Relaxed point defects in MoOsC (Pnnm)

Each is one defect in a periodic cell, named by the atoms that it adds and removes. Nearby atoms may have rearranged, and its site needn't be the most stable one. Unless it was free, the lattice is the bulk crystal's, which may come from another functional.

Cu in place of one Mo atom (C24CuMo23Os24), relaxed in r2SCAN:
72
Lattice="0 4.9736 -8.5175 0 0 17.035 9.893 0 0" pbc="T T T"
Mo 6.002 4.156 -7.101
Os 8.786 4.151 -7.1
C 7.462 3.329 -5.678
C 2.509 4.134 -4.253
Mo 6 4.157 -4.255
Os 8.788 4.157 -4.259
C 2.425 1.654 -2.826
Os 6.067 1.669 -2.827
Mo 8.857 1.676 -2.83
Mo 1.055 3.315 -2.808
Os 3.84 3.313 -2.835
C 7.465 3.341 -2.839
C 7.4 0.842 -1.406
Os 8.76 4.148 -1.415
C 2.54 4.153 -1.431
Mo 5.985 4.158 -1.42
C 2.462 1.618 0.001
Os 6.069 1.659 0.001
Mo 8.864 1.709 0.001
Cu 1.077 3.327 0.001
Os 3.787 3.313 0.001
C 7.451 3.344 0.001
Os 1.119 0.807 1.424
Mo 3.897 0.817 1.415
C 7.4 0.842 1.409
Os 8.76 4.148 1.417
C 2.54 4.153 1.434
Mo 5.985 4.158 1.422
C 2.425 1.654 2.829
Os 6.067 1.669 2.83
Mo 8.857 1.676 2.832
Mo 1.055 3.315 2.81
Os 3.84 3.313 2.838
C 7.465 3.341 2.841
Os 1.111 0.829 4.257
Mo 3.899 0.818 4.252
C 7.387 0.843 4.253
C 2.51 4.134 4.256
Mo 6 4.157 4.257
Os 8.788 4.157 4.262
C 2.431 1.649 5.671
Os 6.058 1.661 5.677
Mo 8.843 1.67 5.674
Mo 1.052 3.303 5.676
Os 3.84 3.309 5.677
C 7.462 3.329 5.681
Os 1.113 0.831 7.091
Mo 3.893 0.821 7.097
C 7.38 0.833 7.095
C 2.519 4.124 7.102
Mo 6.002 4.156 7.104
Os 8.787 4.151 7.102
C 2.426 1.637 8.519
Os 6.068 1.661 8.519
Mo 8.858 1.659 8.519
Mo 1.053 3.302 8.519
Os 3.844 3.303 8.519
C 7.472 3.32 8.519
Os 1.113 0.831 9.946
Mo 3.893 0.821 9.94
C 7.38 0.833 9.943
C 2.519 4.124 9.936
C 2.431 1.649 11.367
Os 6.058 1.661 11.36
Mo 8.843 1.67 11.364
Mo 1.052 3.304 11.361
Os 3.84 3.309 11.36
Os 1.111 0.829 12.781
Mo 3.899 0.818 12.786
C 7.387 0.843 12.785
Os 1.119 0.807 15.613
Mo 3.897 0.817 15.622

Cu in place of one Os atom (C24CuMo24Os23), relaxed in r2SCAN:
72
Lattice="0 4.9736 -8.5175 0 0 17.035 9.893 0 0" pbc="T T T"
Mo 5.997 4.157 -7.099
Os 8.785 4.153 -7.099
C 7.468 3.328 -5.679
C 2.512 4.148 -4.274
Mo 6.001 4.156 -4.262
Os 8.787 4.157 -4.26
Os 3.843 3.31 -2.874
C 2.449 1.658 -2.832
Os 6.05 1.671 -2.827
Mo 8.842 1.676 -2.834
Mo 1.063 3.317 -2.848
C 7.468 3.335 -2.837
C 2.46 4.149 -1.469
Mo 3.904 0.836 -1.406
C 7.395 0.84 -1.415
Mo 6.001 4.149 -1.411
Os 8.795 4.152 -1.421
C 2.385 1.616 0.001
Os 6.095 1.666 0.001
Mo 8.877 1.677 0.001
Mo 1.142 3.312 0.001
Cu 3.849 3.317 0.001
C 7.485 3.314 0.001
Os 1.115 0.815 1.423
Mo 3.904 0.836 1.409
C 7.395 0.84 1.418
Mo 6.001 4.149 1.413
Os 8.795 4.152 1.423
C 2.459 4.149 1.472
C 2.449 1.658 2.835
Os 6.05 1.671 2.83
Mo 8.843 1.676 2.836
C 7.468 3.335 2.839
Mo 1.063 3.317 2.85
Os 3.843 3.31 2.877
Os 1.113 0.831 4.253
Mo 3.902 0.822 4.253
C 7.374 0.847 4.256
C 2.513 4.148 4.276
Mo 6.001 4.156 4.264
Os 8.787 4.157 4.263
C 2.437 1.649 5.674
Os 6.056 1.666 5.679
Mo 8.844 1.668 5.678
Mo 1.055 3.304 5.683
Os 3.843 3.312 5.686
C 7.468 3.328 5.681
Os 1.107 0.827 7.087
Mo 3.891 0.801 7.099
C 7.37 0.833 7.095
C 2.521 4.135 7.103
Mo 5.997 4.157 7.101
Os 8.785 4.153 7.102
C 2.434 1.641 8.519
Os 6.048 1.657 8.519
Mo 8.841 1.662 8.519
Mo 1.053 3.299 8.519
Os 3.838 3.303 8.519
C 7.459 3.32 8.519
Mo 3.891 0.802 9.939
C 7.37 0.834 9.942
C 2.521 4.135 9.935
Os 1.107 0.827 9.951
C 2.437 1.649 11.363
Os 6.056 1.666 11.359
Mo 8.844 1.668 11.36
Mo 1.055 3.304 11.354
Os 3.843 3.312 11.351
Os 1.113 0.831 12.785
Mo 3.902 0.822 12.784
C 7.374 0.847 12.782
Os 1.115 0.815 15.615

Cu in place of one C atom (C23CuMo24Os24), relaxed in r2SCAN:
72
Lattice="0 4.9736 -8.5175 0 0 17.035 9.893 0 0" pbc="T T T"
C 2.516 4.149 -7.082
Mo 6.008 4.149 -7.087
C 7.458 3.324 -5.664
Mo 5.997 4.157 -4.253
C 2.525 4.132 -4.245
Os 8.783 4.146 -4.249
Os 6.077 1.666 -2.849
Mo 1.058 3.29 -2.822
Os 3.843 3.31 -2.831
C 7.461 3.324 -2.833
C 7.388 0.837 -1.421
C 2.531 4.14 -1.401
Mo 6.018 4.177 -1.423
Os 8.775 4.165 -1.424
Cu 2.455 1.651 0.001
Os 6.078 1.671 0.001
Mo 8.865 1.662 0.001
C 7.469 3.328 0.001
Mo 0.971 3.421 0.001
Os 3.942 3.428 0.001
C 7.388 0.837 1.424
C 2.531 4.14 1.403
Mo 6.018 4.177 1.425
Os 8.775 4.165 1.426
Mo 3.975 0.784 1.508
Os 1.012 0.751 1.551
C 2.426 1.633 2.839
Mo 1.058 3.29 2.824
Os 3.843 3.31 2.833
C 7.461 3.324 2.835
Os 6.077 1.666 2.852
Mo 8.835 1.662 2.864
C 2.525 4.132 4.247
Os 1.107 0.814 4.286
Mo 3.897 0.817 4.262
C 7.378 0.83 4.272
Os 8.783 4.146 4.252
Mo 5.997 4.157 4.255
C 2.434 1.651 5.682
Os 6.059 1.668 5.678
Mo 8.846 1.669 5.682
Mo 1.048 3.299 5.667
Os 3.839 3.307 5.669
C 7.458 3.324 5.666
Os 1.114 0.837 7.1
Mo 3.901 0.835 7.1
C 7.381 0.857 7.103
C 2.516 4.149 7.085
Mo 6.008 4.149 7.09
Os 8.766 4.134 7.087
C 2.438 1.665 8.519
Os 6.058 1.675 8.519
Mo 8.846 1.678 8.519
Mo 1.055 3.333 8.519
Os 3.839 3.318 8.519
C 7.471 3.332 8.519
Os 1.114 0.837 9.937
Mo 3.902 0.835 9.937
C 7.381 0.857 9.934
Os 8.766 4.134 9.95
C 2.434 1.651 11.356
Os 6.059 1.668 11.359
Mo 8.846 1.669 11.356
Mo 1.049 3.299 11.37
Os 3.839 3.307 11.368
Os 1.107 0.814 12.752
Mo 3.897 0.817 12.775
C 7.378 0.83 12.765
C 2.426 1.633 14.199
Mo 8.835 1.662 14.174
Os 1.012 0.752 15.487
Mo 3.975 0.784 15.53
